Relaxed surfaces of TmRhGa (Pnma)

Miller indices refer to the conventional cell with roughly a = 6.8 Å, b = 4.3 Å, c = 7.7 Å. A slab's termination, or an adsorbate's site, needn't be the most stable one. Unless it was free, the lattice is the bulk crystal's, which may come from another functional.

A (210) slab with C added as an adsorbate (1 C, 12 Ga, 12 Rh and 12 Tm atoms), relaxed in RPBE with the first 18 atoms held:
37
Lattice="7.874 0 0 0 10.936 0 0 0 22.1133" pbc="T T F"
Rh 0.965 0.378 6.659
Tm 2.474 2.949 6.738
Rh 2.972 5.846 6.659
Tm 1.463 8.417 6.738
Ga 0.474 5.382 6.98
Ga 3.463 10.85 6.98
Ga 7.253 2.32 7.216
Ga 4.558 7.788 7.216
Rh 4.805 1.913 7.808
Tm 5.402 4.826 7.767
Rh 7.006 7.381 7.808
Tm 6.409 10.294 7.767
Rh 0.921 3.634 8.971
Rh 3.016 9.102 8.971
Tm 1.46 0.71 9.293
Tm 2.477 6.178 9.293
Ga 3.429 3.095 9.673
Ga 0.508 8.563 9.673
Ga 7.326 5.721 9.934
Ga 4.486 0.197 9.99
Tm 6.405 2.601 10.343
Tm 5.382 8.158 10.407
Rh 7.065 10.614 10.637
Rh 4.816 5.159 10.675
Rh 3.21 1.491 11.778
Tm 1.468 4.011 11.809
Rh 0.831 6.85 11.777
Tm 2.256 9.573 11.992
Ga 3.255 6.526 12.361
Ga 4.418 3.413 12.726
C 0.076 10.474 12.676
Ga 0.862 1.313 12.803
Tm 6.362 5.823 12.907
Ga 7.324 8.638 12.938
Tm 5.628 0.313 12.959
Rh 6.88 3.075 12.997
Rh 4.787 8.374 13.032

A (210) slab with C added as an adsorbate (1 C, 12 Ga, 12 Rh and 12 Tm atoms), relaxed in RPBE with the first 18 atoms held:
37
Lattice="7.874 0 0 0 10.936 0 0 0 22.1133" pbc="T T F"
Rh 0.965 0.378 6.659
Tm 2.474 2.949 6.738
Rh 2.972 5.846 6.659
Tm 1.463 8.417 6.738
Ga 0.474 5.382 6.98
Ga 3.463 10.85 6.98
Ga 7.253 2.32 7.216
Ga 4.558 7.788 7.216
Rh 4.805 1.913 7.808
Tm 5.402 4.826 7.767
Rh 7.006 7.381 7.808
Tm 6.409 10.294 7.767
Rh 0.921 3.634 8.971
Rh 3.016 9.102 8.971
Tm 1.46 0.71 9.293
Tm 2.477 6.178 9.293
Ga 3.429 3.095 9.673
Ga 0.508 8.563 9.673
Ga 4.471 0.227 9.923
Ga 7.382 5.694 9.949
Tm 6.358 2.656 10.333
Tm 5.45 8.103 10.288
Rh 4.861 5.197 10.563
Rh 6.957 10.633 10.578
Rh 3.204 1.413 11.775
Rh 0.879 6.883 11.774
Tm 2.585 9.338 11.812
Tm 1.321 3.751 11.879
C 7.434 2.118 12.415
Ga 3.283 6.394 12.441
Ga 0.892 0.68 12.568
Ga 7.48 8.941 12.62
Ga 4.208 3.581 12.653
Tm 5.552 0.474 12.893
Tm 6.394 5.939 12.879
Rh 4.961 8.359 12.909
Rh 6.429 3.29 13.588

A (210) slab (12 Ga, 12 Rh and 12 Tm atoms), relaxed in RPBE with the first 18 atoms held:
36
Lattice="7.874 0 0 0 10.936 0 0 0 22.1133" pbc="T T F"
Rh 0.965 0.378 6.659
Tm 2.474 2.949 6.738
Rh 2.972 5.846 6.659
Tm 1.463 8.417 6.738
Ga 0.474 5.382 6.98
Ga 3.463 10.85 6.98
Ga 7.253 2.32 7.216
Ga 4.558 7.788 7.216
Rh 4.805 1.913 7.808
Tm 5.402 4.826 7.767
Rh 7.006 7.381 7.808
Tm 6.409 10.294 7.767
Rh 0.921 3.634 8.971
Rh 3.016 9.102 8.971
Tm 1.46 0.71 9.293
Tm 2.477 6.178 9.293
Ga 3.429 3.095 9.673
Ga 0.508 8.563 9.673
Ga 4.444 0.249 9.941
Ga 7.364 5.718 9.942
Tm 6.415 2.632 10.32
Tm 5.395 8.098 10.32
Rh 4.857 5.177 10.642
Rh 6.953 10.647 10.642
Rh 3.068 1.43 11.807
Tm 1.461 3.983 11.844
Rh 0.866 6.899 11.809
Tm 2.473 9.455 11.845
Ga 0.622 1.02 12.401
Ga 3.314 6.488 12.395
Ga 4.411 3.424 12.632
Ga 7.397 8.894 12.635
Tm 5.399 0.396 12.876
Tm 6.41 5.862 12.877
Rh 6.91 2.963 12.958
Rh 4.897 8.434 12.957
